Relaxed structures: Cmcm Y3Ge4(001) on Fm-3m YH2(111)

6 cells of Y3Ge4(001) on 12 of YH2(111), with [010] along [01-1]; the film is strained by +4.2% and +3.6% in the plane and −2.4% along its normal. The learned potential PET-MAD placed the film on the substrate, for up to three pairs of terminations. DFT then relaxed up to 6 Å on each side of the interface, with the rest of the substrate held and the rest of the film rigid, and the same atoms of each slab alone.

The interface (48 Ge, 96 H and 84 Y atoms), relaxed in r2SCAN+rVV10:
228
Lattice="-5.5065 -9.5376 0 11.013 -6.3584 0 0 0 38.4" pbc="T T F"
H 5.499 -13.773 7.169
H -0.007 -10.594 7.169
H 3.664 -10.594 7.169
H 7.335 -10.594 7.169
H -1.843 -7.415 7.169
H 1.828 -7.415 7.169
H 5.499 -7.415 7.169
H 9.17 -7.415 7.169
H -0.007 -4.236 7.169
H 3.664 -4.236 7.169
H 7.335 -4.236 7.169
H 1.828 -1.057 7.169
Y 3.662 -12.721 8.098
Y 7.333 -12.721 8.098
Y -1.844 -9.542 8.098
Y 1.827 -9.542 8.098
Y 5.498 -9.542 8.098
Y 9.169 -9.542 8.098
Y -0.009 -6.363 8.098
Y 3.662 -6.363 8.098
Y 7.333 -6.363 8.098
Y 11.004 -6.363 8.098
Y 1.827 -3.184 8.098
Y 5.498 -3.184 8.098
H 1.821 -11.661 8.778
H 5.492 -11.66 8.778
H -3.685 -8.481 8.778
H -0.014 -8.481 8.778
H 3.657 -8.481 8.778
H 7.328 -8.481 8.778
H -1.85 -5.302 8.778
H 1.821 -5.302 8.778
H 5.492 -5.302 8.778
H 9.163 -5.302 8.778
H -0.014 -2.123 8.778
H 3.657 -2.123 8.778
H 3.662 -12.718 10.292
H 7.333 -12.718 10.292
H -1.844 -9.539 10.292
H 1.827 -9.539 10.292
H 5.498 -9.539 10.292
H 9.169 -9.539 10.292
H -0.009 -6.36 10.292
H 3.662 -6.36 10.292
H 7.333 -6.36 10.292
H 11.005 -6.36 10.292
H 1.827 -3.181 10.292
H 5.498 -3.181 10.292
Y 1.827 -11.66 11.065
Y 5.498 -11.66 11.065
Y -3.68 -8.481 11.065
Y -0.009 -8.481 11.065
Y 3.662 -8.481 11.065
Y 7.333 -8.481 11.065
Y -1.844 -5.302 11.065
Y 1.827 -5.302 11.065
Y 5.498 -5.302 11.065
Y 9.169 -5.302 11.065
Y -0.009 -2.123 11.065
Y 3.662 -2.122 11.065
H 5.498 -13.778 11.809
H -0.008 -10.598 11.809
H 3.663 -10.598 11.809
H 7.334 -10.598 11.809
H -1.844 -7.419 11.809
H 1.827 -7.419 11.809
H 5.498 -7.419 11.809
H 9.169 -7.419 11.809
H -0.008 -4.24 11.809
H 3.663 -4.24 11.809
H 7.334 -4.24 11.809
H 1.827 -1.061 11.809
H 1.829 -11.66 13.306
H 5.501 -11.653 13.305
H -3.685 -8.492 13.319
H -0.013 -8.466 13.337
H 3.679 -8.452 13.301
H 7.326 -8.491 13.316
H -1.858 -5.313 13.287
H 1.819 -5.309 13.305
H 5.49 -5.291 13.32
H 9.173 -5.31 13.292
H -0.018 -2.131 13.332
H 3.662 -2.133 13.295
Y 5.506 -13.81 14.012
Y -3.648 -10.601 14.034
Y -0.019 -10.615 14.001
Y 3.652 -10.553 13.994
Y 7.344 -10.612 14.043
Y -1.897 -7.419 14.043
Y -0.019 -4.28 13.997
Y 7.366 -4.26 14.022
Y 3.625 -4.233 14.043
Y 1.881 -7.409 14.057
Y 5.513 -7.412 14.055
Y 9.12 -7.401 14.053
H 3.664 -12.695 14.704
H 5.509 -9.509 14.749
H 7.295 -12.767 14.84
H 1.809 -9.534 14.829
H 9.178 -9.527 14.812
H 0.001 -6.435 14.776
H 1.792 -3.182 14.775
H 5.499 -3.196 14.759
H -0.005 -0.015 14.804
H -1.835 -9.535 14.851
H 3.664 -6.351 14.876
H 7.328 -6.352 14.865
H -1.892 -5.424 15.939
H 5.514 -11.61 16.03
H -0.022 -10.708 16.142
H 5.443 -5.286 16.221
H 1.891 -13.765 16.272
H 5.518 -13.833 16.336
H -3.623 -10.53 16.309
H 7.374 -10.518 16.349
H 3.619 -10.447 16.267
H 1.933 -7.412 16.324
H 9.059 -7.37 16.288
H -0.007 -4.369 16.28
H 3.529 -4.17 16.335
H -0.035 -2.086 16.31
H -2.035 -7.566 16.353
H 5.508 -7.406 16.371
H 0.01 -8.585 16.5
Y 3.672 -12.603 16.845
Y 5.525 -9.47 16.933
Y -0.013 -12.697 16.959
Y -0.065 -6.477 16.979
Y 10.95 -6.347 17.014
Y 1.693 -3.249 16.977
Y 7.302 -12.688 17.136
Y 1.788 -9.65 17.143
Y 3.625 -6.259 17.132
Y -1.779 -3.175 17.051
Y -1.782 -9.587 17.152
Y 7.331 -6.378 17.216
H 1.836 -11.733 17.319
H 7.357 -8.68 17.893
H -3.756 -8.617 17.947
H 1.615 -5.317 17.858
H 3.626 -14.435 17.972
H 3.915 -8.292 18.011
H 0.033 -10.682 18.142
Ge -1.752 -5.304 19.051
Ge 2.995 -2.065 19.145
Ge 5.068 -11.138 19.188
Ge 6.033 -4.699 19.323
Ge 9.61 -7.305 19.365
Ge 1.205 -8.138 19.463
Ge -1.243 -7.732 19.691
Ge 0.545 -2.459 19.793
Y 7.701 -9.609 20.138
Ge 3.69 -4.478 20.083
Y 3.499 -13.733 20.167
Ge 6.733 -12.62 20.249
Ge 2.818 -10.452 20.2
Y -3.792 -9.198 20.221
Y 4.279 -7.737 20.209
Y 0.874 -5.376 20.199
Y -0.014 -11.197 20.264
Ge 7.245 -6.659 20.332
Ge 5.602 -14.027 22.24
Ge 2.046 -11.906 22.223
Ge -0.827 -3.886 22.216
Y 5.026 -10.822 22.267
Ge -1.68 -9.758 22.278
Ge 6.421 -8.153 22.288
Y 9.617 -7.143 22.284
Y -2.254 -6.484 22.275
Ge 2.906 -6.044 22.288
Y 5.936 -4.901 22.345
Y 2.313 -2.785 22.252
Y 1.387 -8.613 22.361
Ge 6.458 -12.552 24.202
Ge 2.787 -10.433 24.202
Ge -0.884 -8.313 24.202
Ge 7.376 -6.723 24.202
Ge 3.705 -4.604 24.202
Ge 0.034 -2.485 24.202
Y 3.472 -13.497 24.338
Y -0.199 -11.378 24.338
Y 8.061 -9.789 24.338
Y -3.87 -9.259 24.338
Y 4.39 -7.669 24.338
Y 0.719 -5.55 24.338
Ge 5.303 -10.31 25.711
Ge 1.632 -8.191 25.711
Ge 9.892 -6.601 25.711
Ge -2.038 -6.071 25.711
Ge 6.221 -4.482 25.711
Ge 2.55 -2.362 25.711
Y 6.226 -12.955 27.084
Y 2.555 -10.836 27.084
Y -1.116 -8.716 27.084
Y 7.143 -7.127 27.084
Y 3.472 -5.008 27.084
Y -0.199 -2.888 27.084
Ge 3.227 -13.909 27.195
Ge -0.444 -11.79 27.195
Ge 7.816 -10.2 27.195
Ge -4.115 -9.67 27.195
Ge 4.145 -8.08 27.195
Ge 0.474 -5.961 27.195
Ge 4.092 -12.416 29.188
Ge 0.421 -10.296 29.188
Y 5.607 -9.792 29.19
Ge 8.681 -8.707 29.188
Ge -3.25 -8.177 29.188
Y 1.936 -7.672 29.19
Ge 5.01 -6.587 29.188
Y 10.196 -6.083 29.19
Y -1.735 -5.553 29.19
Ge 1.338 -4.468 29.188
Y 6.525 -3.963 29.19
Y 2.854 -1.844 29.19
Ge 3.282 -13.81 31.203
Y 6.173 -13.051 31.159
Ge -0.389 -11.691 31.203
Y 2.502 -10.932 31.159
Ge 7.871 -10.101 31.203
Ge -4.06 -9.571 31.203
Y -1.169 -8.812 31.159
Ge 4.2 -7.982 31.203
Y 7.091 -7.223 31.159
Ge 0.529 -5.862 31.203
Y 3.419 -5.103 31.159
Y -0.252 -2.984 31.159

The strained slab of Cmcm Y3Ge4(001) alone (48 Ge and 36 Y atoms), relaxed in r2SCAN+rVV10:
84
Lattice="-5.5065 -9.5376 0 11.013 -6.3584 0 0 0 25.6" pbc="T T F"
Ge 4.901 -10.949 6.715
Ge 1.23 -8.832 6.714
Ge 9.49 -7.242 6.715
Ge -2.44 -6.711 6.716
Ge 5.819 -5.123 6.715
Ge 2.147 -3.005 6.714
Y 3.389 -13.571 7.828
Y -0.282 -11.451 7.827
Y 7.977 -9.862 7.828
Y -3.954 -9.331 7.827
Y 4.307 -7.742 7.828
Y 0.635 -5.623 7.828
Ge 6.424 -12.549 8.015
Ge 2.754 -10.429 8.016
Ge -0.917 -8.31 8.016
Ge 7.343 -6.72 8.016
Ge 3.672 -4.601 8.016
Ge 0.001 -2.48 8.017
Ge 5.56 -14.05 9.852
Ge 1.889 -11.931 9.851
Ge -1.782 -9.812 9.851
Ge 6.478 -8.222 9.851
Ge 2.807 -6.103 9.851
Ge -0.864 -3.983 9.851
Y 4.983 -10.807 10.024
Y 1.312 -8.688 10.024
Y 9.572 -7.098 10.024
Y -2.359 -6.568 10.024
Y 5.901 -4.978 10.024
Y 2.229 -2.859 10.024
Ge 6.411 -12.568 11.885
Ge 2.74 -10.448 11.885
Ge -0.931 -8.329 11.885
Ge 7.329 -6.739 11.885
Ge 3.658 -4.62 11.885
Ge -0.013 -2.501 11.885
Y 3.425 -13.513 12.021
Y -0.246 -11.394 12.021
Y 8.014 -9.804 12.021
Y -3.917 -9.274 12.021
Y 4.343 -7.685 12.021
Y 0.672 -5.565 12.021
Ge 5.257 -10.326 13.394
Ge 1.586 -8.207 13.394
Ge 9.845 -6.617 13.394
Ge -2.085 -6.087 13.394
Ge 6.174 -4.498 13.394
Ge 2.503 -2.378 13.394
Y 6.179 -12.971 14.767
Y 2.508 -10.852 14.767
Y -1.163 -8.732 14.767
Y 7.097 -7.143 14.767
Y 3.426 -5.023 14.767
Y -0.246 -2.904 14.767
Ge 3.18 -13.925 14.879
Ge -0.491 -11.806 14.879
Ge 7.769 -10.216 14.879
Ge -4.162 -9.686 14.879
Ge 4.098 -8.096 14.879
Ge 0.427 -5.977 14.879
Ge 4.045 -12.432 16.871
Ge 0.374 -10.312 16.871
Y 5.561 -9.808 16.873
Ge 8.634 -8.723 16.871
Ge -3.297 -8.193 16.871
Y 1.89 -7.688 16.873
Ge 4.963 -6.603 16.871
Y 10.149 -6.099 16.873
Y -1.781 -5.569 16.873
Ge 1.292 -4.484 16.871
Y 6.478 -3.979 16.873
Y 2.807 -1.86 16.873
Y 6.126 -13.067 18.842
Y 2.455 -10.947 18.842
Y -1.216 -8.828 18.842
Y 7.044 -7.238 18.842
Y 3.373 -5.119 18.842
Y -0.298 -2.999 18.842
Ge 3.235 -13.826 18.886
Ge -0.436 -11.707 18.886
Ge 7.824 -10.117 18.886
Ge -4.107 -9.587 18.886
Ge 4.153 -7.997 18.886
Ge 0.482 -5.878 18.886

The interface (48 Ge, 96 H and 84 Y atoms), relaxed in r2SCAN+rVV10:
228
Lattice="-5.5065 -9.5376 0 11.013 -6.3584 0 0 0 38.4" pbc="T T F"
H 5.499 -13.773 6.901
H -0.007 -10.594 6.901
H 3.664 -10.594 6.901
H 7.335 -10.594 6.901
H -1.843 -7.415 6.901
H 1.828 -7.415 6.901
H 5.499 -7.415 6.901
H 9.17 -7.415 6.901
H -0.007 -4.236 6.901
H 3.664 -4.236 6.901
H 7.335 -4.236 6.901
H 1.828 -1.057 6.901
Y 3.662 -12.721 7.83
Y 7.333 -12.721 7.83
Y -1.844 -9.542 7.83
Y 1.827 -9.542 7.83
Y 5.498 -9.542 7.83
Y 9.169 -9.542 7.83
Y -0.009 -6.363 7.83
Y 3.662 -6.363 7.83
Y 7.333 -6.363 7.83
Y 11.004 -6.363 7.83
Y 1.827 -3.184 7.83
Y 5.498 -3.184 7.83
H 1.821 -11.661 8.511
H 5.492 -11.66 8.511
H -3.685 -8.481 8.511
H -0.014 -8.481 8.511
H 3.657 -8.481 8.511
H 7.328 -8.481 8.511
H -1.85 -5.302 8.511
H 1.821 -5.302 8.511
H 5.492 -5.302 8.511
H 9.163 -5.302 8.511
H -0.014 -2.123 8.511
H 3.657 -2.123 8.511
H 3.662 -12.718 10.024
H 7.333 -12.718 10.024
H -1.844 -9.539 10.024
H 1.827 -9.539 10.024
H 5.498 -9.539 10.024
H 9.169 -9.539 10.024
H -0.009 -6.36 10.024
H 3.662 -6.36 10.024
H 7.333 -6.36 10.024
H 11.005 -6.36 10.024
H 1.827 -3.181 10.024
H 5.498 -3.181 10.024
Y 1.827 -11.66 10.797
Y 5.498 -11.66 10.797
Y -3.68 -8.481 10.797
Y -0.009 -8.481 10.797
Y 3.662 -8.481 10.797
Y 7.333 -8.481 10.797
Y -1.844 -5.302 10.797
Y 1.827 -5.302 10.797
Y 5.498 -5.302 10.797
Y 9.169 -5.302 10.797
Y -0.009 -2.123 10.797
Y 3.662 -2.122 10.797
H 5.498 -13.778 11.541
H -0.008 -10.598 11.541
H 3.663 -10.598 11.541
H 7.334 -10.598 11.541
H -1.844 -7.419 11.541
H 1.827 -7.419 11.541
H 5.498 -7.419 11.541
H 9.169 -7.419 11.541
H -0.008 -4.24 11.541
H 3.663 -4.24 11.541
H 7.334 -4.24 11.541
H 1.827 -1.061 11.541
H 5.505 -11.628 13.029
H 3.664 -8.472 13.032
H 7.344 -8.476 13.042
H -1.854 -5.307 13.042
H 5.509 -5.297 13.022
H 9.167 -5.305 13.015
H 0.004 -2.145 13.034
H 3.655 -2.136 13.037
H 1.822 -11.643 13.071
H -3.683 -8.477 13.05
H -0.011 -8.491 13.056
H 1.829 -5.303 13.064
Y 5.457 -13.736 13.732
Y 1.846 -7.426 13.749
Y 1.838 -1.102 13.75
Y -0.058 -10.622 13.753
Y 3.704 -10.568 13.768
Y 7.351 -10.6 13.783
Y -1.84 -7.414 13.751
Y 5.475 -7.395 13.761
Y 9.217 -7.435 13.754
Y -0.035 -4.251 13.799
Y 7.342 -4.258 13.756
Y 3.693 -4.241 13.784
H 7.349 -6.37 14.433
H 3.633 -12.672 14.542
H 7.333 -12.714 14.491
H -5.484 -9.515 14.461
H 3.645 -6.35 14.52
H 0.004 -12.715 14.589
H 1.805 -9.579 14.553
H -1.867 -9.546 14.573
H 5.501 -9.521 14.555
H 0.016 -6.373 14.587
H -1.828 -3.197 14.606
H 1.821 -3.217 14.556
H 7.343 -8.493 15.804
H 5.443 -13.65 15.979
H 3.727 -10.541 16.036
H -0.05 -8.525 16.026
H -3.674 -8.439 15.964
H 9.299 -7.431 15.998
H -0.095 -4.264 16.048
H 7.375 -4.29 16.018
H -0.185 -10.681 16.075
H 7.343 -10.611 16.094
H 1.911 -7.469 16.053
H -1.842 -7.346 16.065
H 5.46 -7.342 16.062
H 3.673 -4.206 16.061
H 1.795 -1.11 16.062
H 1.811 -11.715 16.25
Y 5.502 -15.771 16.613
Y 7.439 -6.38 16.595
Y 7.333 -12.686 16.681
Y 3.682 -12.719 16.788
Y 1.75 -9.63 16.759
Y -1.923 -9.503 16.843
Y 5.496 -9.441 16.75
Y 0.04 -6.421 16.821
Y 3.66 -6.345 16.793
Y 1.718 -3.186 16.77
Y 5.483 -3.197 16.848
H 1.83 -5.308 17.044
Y -1.86 -3.221 16.96
H 9.152 -5.334 17.535
H 5.606 -11.508 17.604
H 3.51 -8.481 17.594
H -1.863 -5.485 17.617
H 3.53 -2.234 17.64
H -0.121 -1.801 17.636
H 5.926 -5.226 17.663
Ge -0.171 -8.775 19.042
Ge 7.46 -8.077 18.988
Ge -4.402 -7.762 19.145
Ge 2.967 -11.502 19.293
Ge 0.304 -3.97 19.316
Ge 3.836 -5.72 19.555
Ge 0.533 -11.225 19.741
Y 10.454 -7.286 19.739
Y 6.79 -5.013 19.749
Y 5.94 -10.936 19.794
Y 2.59 -8.516 19.829
Y -1.669 -6.432 19.808
Y 3.284 -2.83 19.892
Ge -2.7 -9.387 20.033
Ge 8.867 -9.873 20.301
Ge 5.328 -7.938 20.513
Ge 1.424 -5.923 20.829
Ge 3.769 -14.61 21.419
Y -0.567 -9.421 22.168
Y 6.701 -13.804 22.293
Y 3.073 -11.626 22.297
Y 7.691 -7.889 22.277
Y 4.021 -5.759 22.424
Y 0.295 -3.632 22.354
Ge 6.01 -10.775 22.599
Ge 2.345 -8.606 22.63
Ge -1.321 -6.473 22.618
Ge 6.965 -4.779 22.591
Ge -0.32 -0.612 22.575
Ge 3.264 -2.738 22.669
Y 3.698 -14.747 24.498
Y 0.027 -12.628 24.498
Ge 5.199 -12.174 24.494
Y 8.287 -11.038 24.498
Y -3.644 -10.508 24.498
Ge 1.528 -10.054 24.494
Y 4.616 -8.919 24.498
Ge 9.787 -8.465 24.494
Ge -2.143 -7.935 24.494
Y 0.945 -6.799 24.498
Ge 6.116 -6.345 24.494
Ge 2.445 -4.226 24.494
Ge 6.042 -10.679 26.455
Ge 2.371 -8.559 26.455
Ge 10.631 -6.97 26.455
Ge -1.3 -6.44 26.455
Ge 6.96 -4.85 26.455
Ge 3.289 -2.731 26.455
Y 6.728 -13.744 26.59
Y 3.057 -11.624 26.59
Y -0.614 -9.505 26.59
Y 7.646 -7.915 26.59
Y 3.975 -5.796 26.59
Y 0.304 -3.676 26.59
Ge 3.99 -14.244 28
Ge 0.319 -12.124 28
Ge 8.578 -10.535 28
Ge -3.352 -10.005 28
Ge 4.907 -8.415 28
Ge 1.236 -6.296 28
Y 5.836 -11.043 29.375
Y 2.165 -8.924 29.375
Y 10.425 -7.334 29.375
Y -1.506 -6.804 29.375
Y 6.754 -5.214 29.375
Y 3.083 -3.095 29.375
Ge 6.508 -14.116 29.457
Ge 2.837 -11.996 29.457
Ge -0.834 -9.877 29.457
Ge 7.426 -8.287 29.457
Ge 3.755 -6.168 29.457
Ge 0.084 -4.048 29.457
Y 4.313 -13.679 31.369
Y 0.642 -11.56 31.369
Y 8.902 -9.97 31.369
Y -3.029 -9.44 31.369
Y 5.231 -7.851 31.369
Y 1.56 -5.731 31.369
Ge 7.263 -12.813 31.497
Ge 3.592 -10.694 31.497
Ge -0.079 -8.574 31.497
Ge 8.181 -6.984 31.497
Ge 4.51 -4.865 31.497
Ge 0.839 -2.746 31.497

The strained slab of Cmcm Y3Ge4(001) alone (48 Ge and 36 Y atoms), relaxed in r2SCAN+rVV10:
84
Lattice="-5.5065 -9.5376 0 11.013 -6.3584 0 0 0 25.6" pbc="T T F"
Ge 6.617 -13.869 6.74
Ge 2.949 -11.743 6.739
Ge -0.727 -9.628 6.738
Ge 7.539 -8.032 6.738
Ge 3.865 -5.916 6.739
Ge 0.196 -3.796 6.738
Y 5.868 -10.922 7.18
Y 2.199 -8.804 7.179
Y 10.459 -7.21 7.178
Y -1.475 -6.683 7.179
Y 6.787 -5.092 7.179
Y 3.116 -2.973 7.178
Ge 4.212 -13.793 7.847
Ge 0.543 -11.673 7.844
Ge 8.802 -10.083 7.84
Ge 5.132 -7.964 7.841
Ge 1.459 -5.847 7.846
Ge -3.13 -9.557 7.853
Y 6.701 -13.724 9.78
Y 3.03 -11.605 9.781
Y -0.64 -9.485 9.779
Y 7.619 -7.896 9.779
Y 3.948 -5.776 9.779
Y 0.277 -3.656 9.779
Ge 5.989 -10.705 10.009
Ge 2.318 -8.585 10.009
Ge 10.577 -6.996 10.009
Ge -1.353 -6.466 10.009
Ge 6.906 -4.876 10.009
Ge 3.235 -2.757 10.009
Y 3.656 -14.744 11.875
Y -0.015 -12.624 11.875
Ge 5.157 -12.171 11.871
Y 8.245 -11.035 11.875
Y -3.686 -10.505 11.875
Ge 1.486 -10.051 11.871
Y 4.574 -8.915 11.875
Ge 9.746 -8.461 11.871
Ge -2.185 -7.932 11.871
Y 0.903 -6.796 11.875
Ge 6.074 -6.342 11.871
Ge 2.404 -4.223 11.871
Ge 6.001 -10.676 13.832
Ge 2.33 -8.556 13.832
Ge 10.589 -6.967 13.832
Ge -1.341 -6.437 13.832
Ge 6.918 -4.847 13.832
Ge 3.247 -2.728 13.832
Y 6.686 -13.741 13.967
Y 3.015 -11.621 13.967
Y -0.656 -9.502 13.967
Y 7.604 -7.912 13.967
Y 3.933 -5.793 13.967
Y 0.262 -3.673 13.967
Ge 3.948 -14.241 15.377
Ge 0.277 -12.121 15.377
Ge 8.537 -10.531 15.377
Ge -3.394 -10.002 15.377
Ge 4.866 -8.412 15.377
Ge 1.195 -6.293 15.377
Ge 6.466 -14.112 16.834
Ge 2.795 -11.993 16.834
Y 5.795 -11.04 16.751
Ge -0.876 -9.873 16.834
Y 2.124 -8.92 16.751
Ge 7.384 -8.284 16.834
Y 10.383 -7.331 16.751
Y -1.547 -6.801 16.751
Ge 3.713 -6.164 16.834
Y 6.712 -5.211 16.751
Ge 0.042 -4.045 16.834
Y 3.041 -3.092 16.751
Y 4.271 -13.676 18.746
Y 0.6 -11.556 18.746
Y 8.86 -9.967 18.746
Y -3.071 -9.437 18.746
Y 5.189 -7.847 18.746
Y 1.518 -5.728 18.746
Ge 7.221 -12.81 18.873
Ge 3.55 -10.69 18.873
Ge -0.121 -8.571 18.873
Ge 8.139 -6.981 18.873
Ge 4.468 -4.862 18.873
Ge 0.797 -2.742 18.873

The interface (48 Ge, 96 H and 84 Y atoms), relaxed in r2SCAN+rVV10:
228
Lattice="-5.5065 -9.5376 0 11.013 -6.3584 0 0 0 38.4" pbc="T T F"
H 5.499 -13.773 6.792
H -0.007 -10.594 6.792
H 3.664 -10.594 6.792
H 7.335 -10.594 6.792
H -1.843 -7.415 6.792
H 1.828 -7.415 6.792
H 5.499 -7.415 6.792
H 9.17 -7.415 6.792
H -0.007 -4.236 6.792
H 3.664 -4.236 6.792
H 7.335 -4.236 6.792
H 1.828 -1.057 6.792
Y 3.662 -12.721 7.721
Y 7.333 -12.721 7.721
Y -1.844 -9.542 7.721
Y 1.827 -9.542 7.721
Y 5.498 -9.542 7.721
Y 9.169 -9.542 7.721
Y -0.009 -6.363 7.721
Y 3.662 -6.363 7.721
Y 7.333 -6.363 7.721
Y 11.004 -6.363 7.721
Y 1.827 -3.184 7.721
Y 5.498 -3.184 7.721
H 1.821 -11.661 8.402
H 5.492 -11.66 8.402
H -3.685 -8.481 8.402
H -0.014 -8.481 8.402
H 3.657 -8.481 8.402
H 7.328 -8.481 8.402
H -1.85 -5.302 8.402
H 1.821 -5.302 8.402
H 5.492 -5.302 8.402
H 9.163 -5.302 8.402
H -0.014 -2.123 8.402
H 3.657 -2.123 8.402
H 3.662 -12.718 9.916
H 7.333 -12.718 9.916
H -1.844 -9.539 9.916
H 1.827 -9.539 9.916
H 5.498 -9.539 9.916
H 9.169 -9.539 9.916
H -0.009 -6.36 9.916
H 3.662 -6.36 9.916
H 7.333 -6.36 9.916
H 11.005 -6.36 9.916
H 1.827 -3.181 9.916
H 5.498 -3.181 9.916
Y 1.827 -11.66 10.689
Y 5.498 -11.66 10.689
Y -3.68 -8.481 10.689
Y -0.009 -8.481 10.689
Y 3.662 -8.481 10.689
Y 7.333 -8.481 10.689
Y -1.844 -5.302 10.689
Y 1.827 -5.302 10.689
Y 5.498 -5.302 10.689
Y 9.169 -5.302 10.689
Y -0.009 -2.123 10.689
Y 3.662 -2.122 10.689
H 5.498 -13.778 11.432
H -0.008 -10.598 11.432
H 3.663 -10.598 11.432
H 7.334 -10.598 11.432
H -1.844 -7.419 11.432
H 1.827 -7.419 11.432
H 5.498 -7.419 11.432
H 9.169 -7.419 11.432
H -0.008 -4.24 11.432
H 3.663 -4.24 11.432
H 7.334 -4.24 11.432
H 1.827 -1.061 11.432
H -1.828 -11.657 12.918
H 5.511 -11.652 12.906
H -3.677 -8.474 12.928
H 0.013 -8.472 12.938
H 3.672 -8.48 12.92
H 7.341 -8.468 12.945
H -1.834 -5.323 12.918
H 1.836 -5.303 12.936
H 5.515 -5.295 12.928
H 9.156 -5.317 12.929
H 0.008 -2.112 12.919
H 1.818 -11.649 12.958
Y 5.445 -13.753 13.645
Y 7.371 -10.628 13.625
Y -3.647 -10.604 13.657
Y -0.033 -10.565 13.7
Y 3.689 -10.606 13.665
Y -1.807 -7.434 13.668
Y 1.861 -7.421 13.697
Y 5.469 -7.385 13.67
Y 9.206 -7.43 13.677
Y -0.034 -4.234 13.657
Y 3.694 -4.247 13.665
Y 7.347 -4.246 13.689
H 5.541 -9.525 14.337
H -3.67 -6.38 14.332
H 1.836 -3.204 14.325
H 0.016 -12.692 14.445
H -5.499 -9.527 14.375
H 0.006 -6.351 14.424
H 3.631 -12.71 14.471
H 1.838 -9.553 14.462
H -1.827 -9.527 14.506
H 7.343 -6.364 14.459
H 3.673 -6.347 14.473
H -1.831 -3.183 14.481
H -3.659 -8.465 15.693
H 5.389 -13.759 15.91
H 7.443 -10.662 15.88
H 3.729 -10.623 15.907
H 7.429 -8.439 15.853
H 3.708 -4.262 15.944
H -0.089 -4.212 15.911
H 1.863 -1.117 15.882
H -0.069 -10.474 15.976
H -1.793 -7.381 15.956
H 1.851 -7.437 15.972
H 5.451 -7.369 15.994
H 9.273 -7.375 15.961
H 7.311 -4.246 15.968
Y 7.272 -12.741 16.483
Y 5.632 -9.569 16.478
Y 1.81 -3.253 16.466
Y -0.052 -12.595 16.638
Y -5.423 -9.528 16.56
Y 1.883 -9.564 16.68
Y 7.335 -6.378 16.671
Y -0.032 -6.283 16.66
Y 3.669 -12.731 16.8
Y 3.64 -6.367 16.803
Y -1.782 -3.119 16.831
Y -1.895 -9.465 16.89
H 1.832 -11.649 16.965
H 1.831 -5.311 17.008
H 9.228 -5.431 17.433
H -2.068 -5.318 17.392
H 5.521 -11.506 17.542
H 3.862 -8.928 17.558
H 0.151 -8.304 17.569
H 5.51 -5.11 17.565
H 0.263 -2.017 17.59
H 3.146 -2.048 17.599
Ge -3.968 -8.241 18.919
Ge 7.543 -8.549 19.045
Ge -0.444 -10.617 19.371
Ge 0.219 -4.684 19.356
Y -2.691 -5.486 19.504
Y 1.802 -1.812 19.452
Ge 2.921 -12.617 19.599
Y 4.485 -9.818 19.552
Y 0.884 -7.748 19.638
Y 9.242 -6.052 19.565
Ge 3.794 -6.797 19.675
Y 5.516 -4.264 19.685
Ge 6.653 -10.453 21.439
Y -2.154 -8.813 21.352
Y -1.292 -2.931 21.398
Ge 3.98 -2.428 21.366
Y 5.263 -13.052 21.458
Y 1.547 -10.878 21.543
Ge 3.022 -8.276 21.536
Y 6.16 -7.232 21.478
Ge -0.637 -6.092 21.451
Y 2.407 -5.003 21.515
Ge 7.666 -4.6 21.528
Ge 0.268 -0.395 21.456
Ge -0.744 -10.517 23.413
Ge 7.556 -8.971 23.407
Ge -4.331 -8.432 23.401
Ge 0.157 -4.65 23.443
Ge 3.014 -12.668 23.468
Ge 3.887 -6.802 23.475
Y 1.791 -1.911 23.542
Y 4.599 -9.911 23.56
Y 0.86 -7.733 23.576
Y 9.204 -6.209 23.569
Y -2.814 -5.642 23.552
Y 5.482 -4.035 23.561
Ge 5.456 -12.582 24.919
Ge 1.785 -10.463 24.919
Ge -1.886 -8.343 24.919
Ge 6.373 -6.753 24.919
Ge 2.702 -4.634 24.919
Ge -0.969 -2.515 24.919
Y 2.698 -13.093 26.292
Y -0.973 -10.973 26.292
Y 7.287 -9.384 26.292
Y -4.644 -8.854 26.292
Y 3.616 -7.264 26.292
Y -0.055 -5.145 26.292
Ge 4.301 -10.336 26.425
Ge 0.63 -8.216 26.425
Ge 8.89 -6.627 26.425
Ge -3.041 -6.097 26.425
Ge 5.219 -4.507 26.425
Ge 1.548 -2.388 26.425
Y 5.728 -12.097 28.308
Y 2.057 -9.978 28.308
Y -1.614 -7.859 28.308
Y 6.646 -6.269 28.308
Y 2.975 -4.15 28.308
Y -0.696 -2.03 28.308
Ge 4.252 -14.646 28.436
Ge 0.581 -12.527 28.436
Ge -3.09 -10.408 28.436
Ge 5.17 -8.818 28.436
Ge 1.499 -6.699 28.436
Ge -2.172 -4.579 28.436
Ge 4.29 -10.342 30.312
Ge 0.619 -8.223 30.312
Ge 8.879 -6.633 30.312
Ge -3.052 -6.103 30.312
Ge 5.208 -4.513 30.312
Ge 1.537 -2.394 30.312
Y 2.725 -13.052 30.48
Y -0.946 -10.932 30.48
Y 7.314 -9.343 30.48
Y -4.617 -8.813 30.48
Y 3.643 -7.223 30.48
Y -0.028 -5.104 30.48
Ge 5.796 -11.969 31.59
Ge 2.125 -9.85 31.59
Ge -1.546 -7.73 31.59
Ge 6.714 -6.141 31.59
Ge 3.043 -4.021 31.59
Ge -0.628 -1.902 31.59
